Relaxed structures from a DFT study of the reaction O-H* + Hf(MeCp)2Me(OMe) → O-Hf(MeCp)2(OMe)* + CH4 (first ligand exchange) on hydroxylated α-Al2O3(0001), with 15.3 bridging OH per nm²

They can include metastable forms and reference structures, such as a clean host or a free molecule. Learned potentials proposed many of the starting structures, and made any amorphous part.

A slab (Al49C14H41HfO85), relaxed in r2SCAN+rVV10 with the first 35 atoms held:
190
Lattice="12.5758 0 0 -6.2879 10.891 0 0 0 27.5" pbc="T T F"
Al 0.001 0 6
Al 8.085 1.556 6
Al 3.594 3.112 6
Al -0.897 4.668 6
Al 7.187 6.224 6
Al 2.696 7.78 6
Al -1.796 9.335 6
O 11.002 0.59 6.137
O 1.299 1.069 6.137
O 3.871 1.453 6.137
O 6.511 2.146 6.137
O 9.383 2.625 6.137
O -0.621 3.009 6.137
O 2.019 3.702 6.137
O 4.892 4.181 6.137
O 7.464 4.565 6.137
O -2.472 5.258 6.137
O 0.401 5.737 6.137
O 2.972 6.121 6.137
O 5.612 6.814 6.137
O -4.091 7.293 6.137
O -1.519 7.677 6.137
O 1.121 8.369 6.137
O 3.994 8.848 6.137
O 6.565 9.233 6.137
O -3.37 9.925 6.137
O -0.498 10.404 6.137
O 2.074 10.789 6.137
Al 5.391 1.038 7.002
Al 0.899 2.594 7.002
Al 8.984 4.149 7.002
Al 4.492 5.705 7.002
Al 0.001 7.261 7.002
Al -4.491 8.817 7.002
Al 3.594 10.373 7.002
Al 2.695 0.519 7.281
Al 10.78 2.075 7.281
Al 6.288 3.631 7.28
Al 1.797 5.187 7.281
Al -2.694 6.743 7.28
Al 5.39 8.298 7.281
Al 0.899 9.854 7.281
O 4.276 0.066 8.28
O 6.789 0.559 8.279
O 9.598 0.933 8.279
O -0.216 1.621 8.281
O 2.297 2.115 8.279
O 5.107 2.488 8.279
O 7.868 3.177 8.281
O 10.382 3.671 8.278
O 0.615 4.044 8.278
O 3.377 4.732 8.28
O 5.891 5.225 8.276
O 8.699 5.6 8.279
O -1.116 6.289 8.28
O 1.397 6.784 8.277
O 4.208 7.156 8.278
O 6.971 7.845 8.279
O -3.092 8.339 8.278
O -0.283 8.713 8.278
O 2.478 9.401 8.28
O 4.992 9.894 8.278
O -4.775 10.268 8.279
Al -0.896 4.667 9.149
Al 7.186 6.222 9.149
Al -1.794 9.334 9.149
Al 8.086 1.554 9.151
Al 3.595 3.111 9.15
Al 2.695 7.778 9.152
Al -6.287 10.889 9.153
Al 5.388 1.039 9.611
Al 0.897 2.594 9.611
Al 8.98 4.15 9.61
Al 4.487 5.707 9.612
Al -0.001 7.261 9.611
Al -4.494 8.818 9.611
Al 3.59 10.371 9.612
O 8.361 0.12 10.467
O 11.186 0.477 10.47
O 1.111 0.964 10.468
O 3.87 1.677 10.464
O 6.694 2.034 10.47
O 9.196 2.519 10.465
O -0.62 3.231 10.465
O 2.2 3.588 10.472
O 4.706 4.076 10.466
O 7.464 4.787 10.466
O -2.29 5.143 10.469
O 0.211 5.628 10.461
O 2.962 6.34 10.457
O 5.802 6.7 10.459
O 8.301 7.188 10.464
O -1.52 7.902 10.463
O 1.303 8.26 10.468
O 3.804 8.743 10.463
O 6.564 9.456 10.464
O -3.187 9.815 10.467
O -0.684 10.301 10.467
Al 2.694 0.519 11.385
Al 10.779 2.072 11.382
Al 6.29 3.63 11.387
Al 1.793 5.184 11.397
Al -2.693 6.742 11.382
Al 5.391 8.296 11.386
Al 0.901 9.85 11.389
Al 12.552 0.019 11.728
Al 8.063 1.576 11.722
Al 3.572 3.132 11.72
Al -0.915 4.684 11.718
Al 7.165 6.245 11.718
Al 2.676 7.792 11.725
Al -1.82 9.357 11.717
O 4.23 7.314 12.526
O 6.942 0.442 12.616
O 9.604 1.101 12.57
O -0.421 1.544 12.634
O 2.449 1.998 12.609
O 5.112 2.655 12.571
O 7.663 3.097 12.631
O -2.043 3.55 12.607
O 0.617 4.228 12.594
O 3.175 4.654 12.624
O 6.044 5.111 12.614
H 3.919 5.28 12.628
O 8.706 5.771 12.577
O -1.317 6.215 12.615
O 1.533 6.673 12.59
H -0.553 6.819 12.626
O 6.767 7.765 12.626
O -2.946 8.225 12.606
H 7.518 8.382 12.646
O -0.282 8.886 12.576
O 2.274 9.314 12.639
O 5.135 9.779 12.605
O -4.768 10.435 12.57
O -2.219 10.876 12.633
H 4.82 0.602 12.651
H 0.332 2.16 12.655
H 8.416 3.711 12.654
H 3.036 9.92 12.656
H 7.353 0.159 13.436
H 2.853 1.703 13.428
H -1.617 3.24 13.41
H 6.455 4.821 13.431
H -2.547 7.951 13.435
H 5.494 9.472 13.441
H 9.768 1.375 13.471
H 5.28 2.922 13.474
H 0.758 4.56 13.486
H 8.842 6.085 13.47
H 1.805 6.426 13.478
H 4.398 7.42 13.463
H -0.151 9.195 13.472
H -4.602 10.695 13.475
H -1.407 5.004 14.667
H 3.014 7.643 14.845
H 2.911 3.675 14.9
H 3.694 5.997 14.926
H -1.089 7.381 14.876
H -0.547 3.614 15.385
H 1.294 9.072 15.433
H 1.685 2.581 15.526
C -0.778 4.684 15.501
O 0.404 5.444 15.525
C 3.325 6.84 15.52
H -1.781 8.882 15.526
C 2.637 3.06 15.763
C -1.378 7.9 15.794
H 3.392 2.274 15.87
H 4.169 7.224 16.105
H -2.18 7.33 16.266
H -1.346 4.8 16.433
C 1.017 8.667 16.398
C -0.21 8.048 16.712
Hf 1.612 6.231 16.849
C 2.533 3.865 17.018
H 4.491 4.912 17.11
C 3.519 4.735 17.544
C 1.847 8.644 17.552
H 2.848 9.043 17.616
H 0.483 3.409 17.742
C 1.414 3.94 17.882
C -0.114 7.583 18.049
H -0.895 7.067 18.59
C 1.144 7.988 18.576
C 3.014 5.342 18.717
C 1.701 4.851 18.924
H 3.534 6.054 19.339
H 1.498 7.808 19.579
H 1.041 5.117 19.735

A slab (Al49C14H41HfO85), relaxed in r2SCAN+rVV10 with the first 35 atoms held:
190
Lattice="12.5758 0 0 -6.2879 10.891 0 0 0 27.5" pbc="T T F"
Al 0.001 0 6
Al 8.085 1.556 6
Al 3.594 3.112 6
Al -0.897 4.668 6
Al 7.187 6.224 6
Al 2.696 7.78 6
Al -1.796 9.335 6
O 11.002 0.59 6.137
O 1.299 1.069 6.137
O 3.871 1.453 6.137
O 6.511 2.146 6.137
O 9.383 2.625 6.137
O -0.621 3.009 6.137
O 2.019 3.702 6.137
O 4.892 4.181 6.137
O 7.464 4.565 6.137
O -2.472 5.258 6.137
O 0.401 5.737 6.137
O 2.972 6.121 6.137
O 5.612 6.814 6.137
O -4.091 7.293 6.137
O -1.519 7.677 6.137
O 1.121 8.369 6.137
O 3.994 8.848 6.137
O 6.565 9.233 6.137
O -3.37 9.925 6.137
O -0.498 10.404 6.137
O 2.074 10.789 6.137
Al 5.391 1.038 7.002
Al 0.899 2.594 7.002
Al 8.984 4.149 7.002
Al 4.492 5.705 7.002
Al 0.001 7.261 7.002
Al -4.491 8.817 7.002
Al 3.594 10.373 7.002
Al 2.695 0.519 7.28
Al 10.78 2.075 7.281
Al 6.289 3.631 7.28
Al 1.797 5.187 7.28
Al -2.694 6.743 7.281
Al 5.39 8.298 7.281
Al 0.899 9.854 7.281
O 4.274 0.066 8.278
O 6.79 0.56 8.277
O 9.599 0.933 8.28
O -0.216 1.621 8.282
O 2.297 2.114 8.277
O 5.107 2.489 8.277
O 7.87 3.177 8.281
O 10.382 3.671 8.28
O 0.615 4.044 8.279
O 3.377 4.733 8.279
O 5.891 5.227 8.278
O 8.7 5.601 8.279
O -1.115 6.288 8.279
O 1.399 6.782 8.277
O 4.208 7.156 8.279
O 6.969 7.845 8.282
O -3.094 8.339 8.276
O -0.284 8.712 8.277
O 2.48 9.401 8.28
O 4.992 9.895 8.279
O -4.776 10.268 8.28
Al 3.594 3.111 9.147
Al -1.796 9.334 9.149
Al 8.087 1.554 9.152
Al -0.896 4.668 9.151
Al 7.188 6.222 9.151
Al 2.696 7.778 9.152
Al -6.287 10.889 9.153
Al 5.388 1.038 9.609
Al 0.896 2.594 9.611
Al 8.982 4.149 9.611
Al 4.489 5.707 9.611
Al -0.003 7.264 9.611
Al -4.495 8.818 9.612
Al 3.591 10.372 9.613
O 8.361 0.121 10.465
O 11.186 0.478 10.472
O 1.112 0.965 10.468
O 3.869 1.677 10.46
O 6.697 2.034 10.466
O 9.198 2.521 10.469
O -0.622 3.233 10.467
O 2.201 3.588 10.466
O 4.708 4.075 10.461
O 7.465 4.789 10.463
O -2.289 5.145 10.472
O 0.213 5.635 10.467
O 2.969 6.343 10.461
O 5.796 6.701 10.471
O 8.298 7.189 10.469
O -1.528 7.897 10.455
O 1.308 8.257 10.462
O 3.808 8.743 10.468
O 6.563 9.455 10.468
O -3.189 9.813 10.467
O -0.687 10.3 10.458
Al 2.697 0.517 11.384
Al 10.781 2.073 11.389
Al 6.292 3.629 11.381
Al 1.796 5.187 11.39
Al -2.693 6.742 11.387
Al 5.388 8.296 11.394
Al 0.895 9.853 11.385
Al 12.555 0.02 11.726
Al 8.063 1.573 11.725
Al 3.574 3.128 11.713
Al -0.919 4.686 11.721
Al 7.166 6.245 11.721
Al 2.668 7.797 11.723
Al -1.818 9.356 11.719
O -0.273 8.884 12.53
O 6.929 0.447 12.602
H 4.83 0.59 12.644
O 9.605 1.1 12.572
O -0.419 1.543 12.635
O 2.452 2 12.612
O 5.116 2.655 12.561
O 7.663 3.096 12.631
O -2.041 3.555 12.618
O 0.62 4.214 12.574
O 3.175 4.652 12.606
O 6.049 5.107 12.61
H 3.91 5.289 12.607
O 8.707 5.77 12.574
O -1.311 6.21 12.632
O 1.56 6.663 12.623
H -0.555 6.823 12.621
O 4.212 7.321 12.566
O 6.764 7.764 12.636
O -2.936 8.221 12.615
O 2.276 9.325 12.627
O 5.142 9.78 12.615
H 3.028 9.942 12.634
O -4.766 10.434 12.569
O -2.22 10.878 12.624
H 0.334 2.158 12.653
H 8.419 3.708 12.653
H 7.516 8.381 12.654
H 7.279 0.143 13.443
H 2.864 1.702 13.427
H -1.634 3.261 13.437
H 6.468 4.808 13.421
H -2.524 7.945 13.439
H 5.531 9.486 13.442
H 9.765 1.364 13.478
H 5.301 2.889 13.47
H 0.787 4.529 13.463
H 8.854 6.058 13.475
H 1.959 6.422 13.47
H 4.334 7.558 13.485
H -0.091 8.997 13.466
H -4.59 10.695 13.472
H 4.303 4.923 14.604
H -0.079 7.551 14.755
H 2.182 3.885 14.879
H 1.111 8.853 14.969
H 3.433 9.272 15.075
H -0.579 5.236 15.155
H 1.004 2.645 15.295
H 5.015 6.36 15.355
C 4.23 5.598 15.459
O 2.953 6.181 15.497
C 0.434 8.169 15.495
C 1.676 3.398 15.717
H 4.952 8.657 15.746
H -0.317 8.762 16.027
C 4.067 9.258 15.967
H 4.402 10.284 16.143
C -0.165 5.174 16.154
H 2.435 2.879 16.307
H 4.433 5.029 16.375
C 0.918 4.366 16.565
Hf 1.664 6.833 16.816
C 3.347 8.715 17.16
C -0.636 5.908 17.278
H -1.458 6.607 17.272
H 1.525 9.983 17.258
C 2.105 9.17 17.666
H 4.657 7.054 17.838
C 1.156 4.654 17.933
C 3.755 7.633 17.976
C 0.168 5.576 18.381
H 1.918 4.192 18.544
C 1.748 8.374 18.779
C 2.772 7.414 18.968
H 0.068 5.959 19.384
H 0.854 8.48 19.374
H 2.804 6.658 19.738

A slab (Al49C14H41HfO85), relaxed in r2SCAN+rVV10 with the first 35 atoms held:
190
Lattice="12.5758 0 0 -6.2879 10.891 0 0 0 27.5" pbc="T T F"
Al 0.001 0 6
Al 8.085 1.556 6
Al 3.594 3.112 6
Al -0.897 4.668 6
Al 7.187 6.224 6
Al 2.696 7.78 6
Al -1.796 9.335 6
O 11.002 0.59 6.137
O 1.299 1.069 6.137
O 3.871 1.453 6.137
O 6.511 2.146 6.137
O 9.383 2.625 6.137
O -0.621 3.009 6.137
O 2.019 3.702 6.137
O 4.892 4.181 6.137
O 7.464 4.565 6.137
O -2.472 5.258 6.137
O 0.401 5.737 6.137
O 2.972 6.121 6.137
O 5.612 6.814 6.137
O -4.091 7.293 6.137
O -1.519 7.677 6.137
O 1.121 8.369 6.137
O 3.994 8.848 6.137
O 6.565 9.233 6.137
O -3.37 9.925 6.137
O -0.498 10.404 6.137
O 2.074 10.789 6.137
Al 5.391 1.038 7.002
Al 0.899 2.594 7.002
Al 8.984 4.149 7.002
Al 4.492 5.705 7.002
Al 0.001 7.261 7.002
Al -4.491 8.817 7.002
Al 3.594 10.373 7.002
Al 2.695 0.519 7.281
Al 10.78 2.075 7.281
Al 6.289 3.631 7.281
Al 1.798 5.187 7.281
Al -2.694 6.743 7.28
Al 5.39 8.298 7.281
Al 0.899 9.854 7.281
O 4.275 0.066 8.28
O 6.789 0.56 8.278
O 9.598 0.933 8.279
O -0.216 1.621 8.281
O 2.298 2.115 8.279
O 5.107 2.489 8.279
O 7.869 3.177 8.281
O 10.382 3.671 8.278
O 0.615 4.044 8.278
O 3.377 4.732 8.28
O 5.891 5.226 8.278
O 8.699 5.601 8.279
O -1.116 6.29 8.279
O 1.398 6.784 8.277
O 4.208 7.156 8.278
O 6.971 7.845 8.28
O -3.092 8.339 8.278
O -0.283 8.713 8.278
O 2.478 9.4 8.281
O 4.992 9.894 8.278
O -4.775 10.268 8.279
Al -0.896 4.667 9.149
Al -1.794 9.335 9.148
Al 8.087 1.554 9.15
Al 3.595 3.11 9.151
Al 7.186 6.222 9.151
Al 2.696 7.777 9.152
Al -6.288 10.889 9.152
Al 5.389 1.04 9.61
Al 0.896 2.594 9.611
Al 8.981 4.151 9.61
Al 4.488 5.707 9.613
Al -0.002 7.261 9.61
Al -4.495 8.817 9.611
Al 3.591 10.371 9.612
O 8.361 0.122 10.464
O 11.185 0.477 10.467
O 1.113 0.965 10.467
O 3.871 1.677 10.463
O 6.695 2.035 10.47
O 9.197 2.521 10.466
O -0.623 3.231 10.463
O 2.201 3.586 10.473
O 4.707 4.077 10.466
O 7.464 4.789 10.465
O -2.29 5.144 10.469
O 0.212 5.63 10.458
O 2.964 6.341 10.458
O 5.799 6.701 10.466
O 8.301 7.189 10.466
O -1.519 7.902 10.465
O 1.3 8.257 10.471
O 3.804 8.741 10.464
O 6.563 9.456 10.465
O -3.186 9.814 10.466
O -0.683 10.302 10.465
Al 2.696 0.518 11.381
Al 10.779 2.072 11.383
Al 6.291 3.632 11.386
Al 1.793 5.182 11.393
Al -2.693 6.741 11.386
Al 5.388 8.296 11.394
Al 0.902 9.852 11.387
Al 12.554 0.018 11.724
Al 8.063 1.578 11.721
Al 3.574 3.136 11.723
Al -0.915 4.685 11.717
Al 7.165 6.246 11.722
Al 2.672 7.792 11.723
Al -1.819 9.355 11.717
O 4.219 7.322 12.548
O 6.945 0.444 12.618
H 4.829 0.6 12.641
O 9.604 1.103 12.569
O -0.423 1.543 12.624
O 2.466 1.993 12.624
H 0.321 2.169 12.634
O 5.117 2.655 12.569
O 7.664 3.099 12.63
O -2.04 3.556 12.616
O 0.618 4.228 12.58
O 3.174 4.653 12.628
O 6.044 5.111 12.613
H 3.92 5.276 12.645
O 8.708 5.77 12.574
O -1.313 6.215 12.615
O 1.54 6.663 12.6
H -0.552 6.82 12.617
O 6.766 7.766 12.629
O -2.941 8.224 12.612
O -0.283 8.897 12.588
O 2.273 9.317 12.629
O 5.137 9.782 12.607
O -4.765 10.437 12.567
O -2.214 10.878 12.627
H 8.418 3.714 12.654
H 7.517 8.383 12.651
H 3.035 9.921 12.651
H 7.371 0.154 13.429
H 2.919 1.67 13.408
H -1.617 3.259 13.426
H 6.452 4.821 13.432
H 1.904 6.37 13.441
H -2.539 7.951 13.441
H 5.498 9.484 13.445
H 9.768 1.378 13.47
H 5.286 2.919 13.473
H 0.756 4.535 13.483
H 8.86 6.058 13.475
H 4.347 7.496 13.482
H -0.172 9.271 13.462
H -4.6 10.698 13.472
H 1.239 2.702 14.549
H -0.104 7.497 14.713
H 2.58 7.587 14.796
H -1.679 5.337 14.853
H 3.718 6.245 15.101
H -0.365 2.909 15.262
C 0.707 3.083 15.423
H 3.565 3.553 15.489
O 0.963 4.451 15.59
C 3.034 6.963 15.572
C -0.157 7.42 15.791
C -1.902 5.511 15.907
H -2.921 5.909 15.973
H 3.642 7.637 16.186
H 1.01 2.503 16.302
H -1.896 4.558 16.439
C 3.825 3.217 16.499
C -0.935 6.48 16.5
H 1.279 8.981 16.486
H 3.453 2.199 16.617
H 4.914 3.186 16.57
C 0.586 8.191 16.728
Hf 1.514 5.853 16.836
C 3.257 4.128 17.544
H 4.641 5.859 17.461
C 3.766 5.4 17.893
C -0.622 6.627 17.875
C 0.29 7.71 18.016
H 1.468 3.041 18.312
C 2.099 3.918 18.337
H -1.057 6.053 18.68
C 2.936 5.971 18.886
H 0.7 8.076 18.945
C 1.902 5.048 19.163
H 3.076 6.934 19.352
H 1.11 5.175 19.885

A slab (Al49C14H41HfO85), relaxed in r2SCAN+rVV10 with the first 35 atoms held:
190
Lattice="12.5758 0 0 -6.2879 10.891 0 0 0 27.5" pbc="T T F"
Al 0.001 0 6
Al 8.085 1.556 6
Al 3.594 3.112 6
Al -0.897 4.668 6
Al 7.187 6.224 6
Al 2.696 7.78 6
Al -1.796 9.335 6
O 11.002 0.59 6.137
O 1.299 1.069 6.137
O 3.871 1.453 6.137
O 6.511 2.146 6.137
O 9.383 2.625 6.137
O -0.621 3.009 6.137
O 2.019 3.702 6.137
O 4.892 4.181 6.137
O 7.464 4.565 6.137
O -2.472 5.258 6.137
O 0.401 5.737 6.137
O 2.972 6.121 6.137
O 5.612 6.814 6.137
O -4.091 7.293 6.137
O -1.519 7.677 6.137
O 1.121 8.369 6.137
O 3.994 8.848 6.137
O 6.565 9.233 6.137
O -3.37 9.925 6.137
O -0.498 10.404 6.137
O 2.074 10.788 6.137
Al 5.39 1.038 7.002
Al 0.899 2.594 7.002
Al 8.984 4.149 7.002
Al 4.492 5.705 7.002
Al 0.001 7.261 7.002
Al -4.49 8.817 7.002
Al 3.594 10.373 7.002
Al 2.695 0.519 7.281
Al 10.78 2.075 7.28
Al 6.288 3.631 7.281
Al 1.797 5.187 7.281
Al -2.695 6.743 7.281
Al 5.391 8.298 7.281
Al 0.899 9.854 7.28
O 4.275 0.066 8.282
O 6.789 0.56 8.278
O 9.598 0.933 8.277
O -0.215 1.621 8.281
O 2.298 2.115 8.279
O 5.106 2.488 8.279
O 7.868 3.177 8.281
O 10.382 3.671 8.278
O 0.615 4.045 8.279
O 3.377 4.732 8.28
O 5.89 5.226 8.277
O 8.699 5.6 8.28
O -1.115 6.289 8.281
O 1.397 6.783 8.277
O 4.208 7.156 8.277
O 6.972 7.845 8.28
O -3.092 8.338 8.279
O -0.284 8.713 8.279
O 2.478 9.4 8.279
O 4.993 9.894 8.278
O -4.774 10.268 8.28
Al 8.087 1.555 9.147
Al -0.897 4.666 9.15
Al 3.594 3.112 9.151
Al 7.186 6.222 9.153
Al 2.696 7.777 9.15
Al -1.795 9.334 9.151
Al -6.286 10.889 9.153
Al 5.388 1.039 9.611
Al 0.896 2.593 9.611
Al 8.978 4.151 9.612
Al 4.49 5.707 9.612
Al -0.003 7.262 9.611
Al -4.494 8.816 9.613
Al 3.593 10.372 9.61
O 8.361 0.122 10.459
O 11.187 0.478 10.468
O 1.112 0.963 10.467
O 3.87 1.675 10.467
O 6.691 2.033 10.472
O 9.2 2.519 10.461
O -0.62 3.233 10.465
O 2.2 3.586 10.47
O 4.704 4.073 10.465
O 7.46 4.789 10.465
O -2.289 5.145 10.469
O 0.213 5.633 10.467
O 2.964 6.342 10.455
O 5.801 6.703 10.462
O 8.3 7.188 10.47
O -1.52 7.9 10.466
O 1.303 8.257 10.468
O 3.805 8.743 10.461
O 6.565 9.456 10.465
O -3.186 9.812 10.47
O -0.684 10.3 10.466
Al 2.695 0.516 11.385
Al 10.783 2.073 11.385
Al 6.285 3.63 11.399
Al 1.797 5.185 11.383
Al -2.694 6.742 11.388
Al 5.39 8.297 11.388
Al 0.901 9.854 11.38
Al 12.555 0.018 11.726
Al 8.068 1.577 11.712
Al 3.576 3.124 11.721
Al -0.921 4.688 11.719
Al 7.164 6.241 11.726
Al 2.674 7.802 11.722
Al -1.817 9.356 11.723
O 4.22 7.331 12.533
O 6.946 0.445 12.61
H 4.824 0.607 12.649
O 9.605 1.102 12.567
O -0.421 1.541 12.631
O 2.444 2 12.612
O 5.107 2.672 12.599
O 7.676 3.107 12.605
O -2.041 3.554 12.614
H 8.421 3.731 12.628
O 0.618 4.22 12.581
O 3.176 4.657 12.613
O 6.027 5.117 12.599
H 3.94 5.261 12.597
O 8.708 5.765 12.568
O -1.319 6.209 12.631
O 1.554 6.667 12.616
H -0.566 6.825 12.647
O 6.764 7.762 12.634
O -2.938 8.223 12.617
O -0.275 8.881 12.568
O 2.271 9.325 12.625
O 5.135 9.782 12.602
H 3.034 9.926 12.647
O -4.766 10.434 12.57
O -2.216 10.88 12.629
H 0.333 2.154 12.659
H 7.516 8.379 12.657
H 7.365 0.129 13.415
H 2.84 1.698 13.433
H -1.63 3.262 13.431
H 1.965 6.394 13.44
H -2.531 7.927 13.434
H 5.484 9.477 13.443
H 9.78 1.363 13.47
H 5.231 2.963 13.51
H 0.732 4.543 13.476
H 6.317 4.847 13.475
H 8.873 6.01 13.478
H 4.419 7.405 13.468
H -0.106 9.147 13.472
H -4.602 10.699 13.475
H 7.195 2.192 14.513
H 3.967 5.843 14.631
H 2.562 3.749 14.741
H 4.06 1.311 15.06
H 5.539 6.535 15.074
C 6.784 2.211 15.523
C 4.582 6.175 15.47
O 5.798 3.212 15.602
H 2.555 0.653 15.709
H 8.115 4.615 15.653
H 6.353 1.23 15.756
C 2.627 3.671 15.82
H 8.057 6.363 15.904
C 3.456 1.22 15.965
H 4.079 7.022 15.95
H 7.601 2.399 16.23
C 8.18 5.403 16.409
C 3.09 2.547 16.538
H 1.961 5.688 16.504
H 4.022 0.619 16.679
Hf 4.832 4.398 16.826
C 2.33 4.704 16.75
H 9.188 5.372 16.83
C 7.142 5.244 17.476
H 6.148 7.226 17.459
C 3.133 2.908 17.908
C 6.215 6.233 17.877
C 2.631 4.231 18.041
H 7.41 3.152 18.203
C 6.881 4.091 18.261
H 3.438 2.257 18.715
C 5.383 5.701 18.888
H 2.516 4.776 18.965
C 5.798 4.369 19.127
H 4.585 6.222 19.393
H 5.374 3.689 19.849

A slab (Al49C13H37HfO85), relaxed in r2SCAN+rVV10 with the first 35 atoms held:
185
Lattice="12.5758 0 0 -6.2879 10.891 0 0 0 27.5" pbc="T T F"
Al 0.001 0 6
Al 8.085 1.556 6
Al 3.594 3.112 6
Al -0.897 4.668 6
Al 7.187 6.224 6
Al 2.696 7.78 6
Al -1.796 9.335 6
O 11.002 0.59 6.137
O 1.299 1.069 6.137
O 3.871 1.453 6.137
O 6.511 2.146 6.137
O 9.383 2.625 6.137
O -0.621 3.009 6.137
O 2.019 3.702 6.137
O 4.892 4.181 6.137
O 7.464 4.565 6.137
O -2.472 5.258 6.137
O 0.401 5.737 6.137
O 2.972 6.121 6.137
O 5.612 6.814 6.137
O -4.091 7.293 6.137
O -1.519 7.677 6.137
O 1.121 8.369 6.137
O 3.994 8.848 6.137
O 6.565 9.233 6.137
O -3.37 9.925 6.137
O -0.498 10.404 6.137
O 2.074 10.789 6.137
Al 5.391 1.038 7.002
Al 0.899 2.594 7.002
Al 8.984 4.149 7.002
Al 4.492 5.705 7.002
Al 0.001 7.261 7.002
Al -4.491 8.817 7.002
Al 3.594 10.373 7.002
Al 2.693 0.518 7.28
Al 10.781 2.076 7.283
Al 6.289 3.632 7.28
Al 1.796 5.187 7.282
Al -2.693 6.741 7.282
Al 5.392 8.298 7.28
Al 0.899 9.855 7.278
O 4.278 0.066 8.283
O 6.788 0.562 8.278
O 9.592 0.932 8.276
O -0.216 1.623 8.276
O 2.298 2.114 8.278
O 5.105 2.489 8.284
O 7.867 3.176 8.285
O 10.382 3.672 8.28
O 0.615 4.045 8.281
O 3.378 4.733 8.284
O 5.89 5.224 8.28
O 8.702 5.6 8.276
O -1.11 6.289 8.283
O 1.402 6.785 8.28
O 4.209 7.153 8.276
O 6.971 7.842 8.278
O -3.092 8.337 8.274
O -0.281 8.717 8.283
O 2.476 9.405 8.278
O 4.99 9.896 8.273
O -4.774 10.267 8.275
Al -0.001 0 9.149
Al 8.084 1.556 9.148
Al 3.586 3.11 9.149
Al 2.702 7.781 9.145
Al -1.799 9.329 9.147
Al -0.894 4.664 9.162
Al 7.191 6.222 9.151
Al 5.385 1.044 9.605
Al 0.883 2.595 9.618
Al 8.995 4.152 9.612
Al 4.491 5.705 9.613
Al 0 7.259 9.615
Al -4.495 8.815 9.613
Al 3.6 10.378 9.6
O 3.801 8.732 10.443
O 6.56 9.452 10.45
O 8.35 0.125 10.468
O 11.178 0.496 10.452
O 1.11 0.958 10.454
O 3.869 1.671 10.476
O 6.691 2.022 10.486
O 9.21 2.516 10.466
O -0.623 3.229 10.478
O 2.204 3.589 10.468
O 4.708 4.066 10.473
O 7.468 4.794 10.452
O -2.285 5.149 10.472
O 0.222 5.634 10.472
O 2.971 6.339 10.473
O 5.795 6.697 10.469
O 8.306 7.189 10.468
O -1.516 7.909 10.457
O 1.312 8.263 10.472
O -3.179 9.812 10.459
O -0.675 10.326 10.481
Al 2.669 0.503 11.379
Al 6.3 3.637 11.36
Al 1.799 5.183 11.404
Al -2.682 6.746 11.4
Al 5.397 8.292 11.407
Al 0.902 9.861 11.363
Al 10.769 2.042 11.467
Al 12.552 0.006 11.713
Al 8.143 1.605 11.713
Al 3.566 3.122 11.715
Al -0.917 4.672 11.732
Al 7.169 6.248 11.722
Al 2.682 7.788 11.709
Al -1.806 9.364 11.719
H 3.205 9.904 12.268
O -0.237 8.949 12.528
O 5.12 9.779 12.491
O -4.774 10.413 12.543
H 4.632 0.735 12.641
O -0.402 1.522 12.625
O 2.426 2 12.589
H 0.349 2.14 12.632
O 5.114 2.605 12.62
O 7.654 3.133 12.563
O -2.044 3.551 12.604
H 8.391 3.766 12.589
O 0.631 4.225 12.579
O 3.184 4.642 12.631
O 6.029 5.1 12.597
O 8.707 5.771 12.578
O -1.313 6.204 12.623
O 1.55 6.7 12.622
O 4.2 7.342 12.591
O 6.757 7.749 12.626
O -2.908 8.231 12.62
O 2.39 9.441 12.557
O -2.26 10.874 12.631
O 9.571 1.116 12.695
H 3.927 5.269 12.663
H -0.548 6.801 12.659
H 7.473 8.402 12.679
O 7.109 0.497 12.81
H 6.31 0.999 13.021
H 6.428 4.846 13.434
H 4.863 9.812 13.436
H 2.718 1.743 13.466
H 5.187 3.048 13.47
H -1.753 3.234 13.462
H 0.778 4.462 13.495
H 8.858 6.059 13.479
H 1.901 6.44 13.478
H 4.364 7.663 13.48
H -2.531 7.978 13.468
H -0.141 9.048 13.481
H -4.615 10.593 13.469
Hf 8.809 0.25 14.403
H 1.396 8.827 14.353
H 9.035 3.413 14.485
H -0.967 10.243 14.742
O 4.078 9.984 14.838
H -0.741 1.806 14.952
H 6.675 2.371 15.217
C 8.889 2.637 15.214
C 1.062 9.343 15.249
H 5.684 8.848 15.426
C -0.314 9.761 15.461
C 7.644 2.082 15.596
C -1.198 2.273 15.832
H -1.029 3.352 15.762
C 5.008 9.615 15.823
C 9.913 1.981 15.931
H 5.615 10.472 16.137
C 1.491 8.801 16.516
C 7.891 1.099 16.581
H -0.67 1.921 16.719
H 2.445 8.32 16.69
H 4.503 9.21 16.705
C 9.282 1.028 16.772
C -0.631 9.548 16.788
H 7.152 0.477 17.061
H -1.558 9.834 17.27
H 9.785 0.345 17.441
C 0.485 8.946 17.449
C 0.538 8.563 18.892
H 1.477 8.06 19.129
H -0.279 7.887 19.159
H 0.455 9.434 19.55
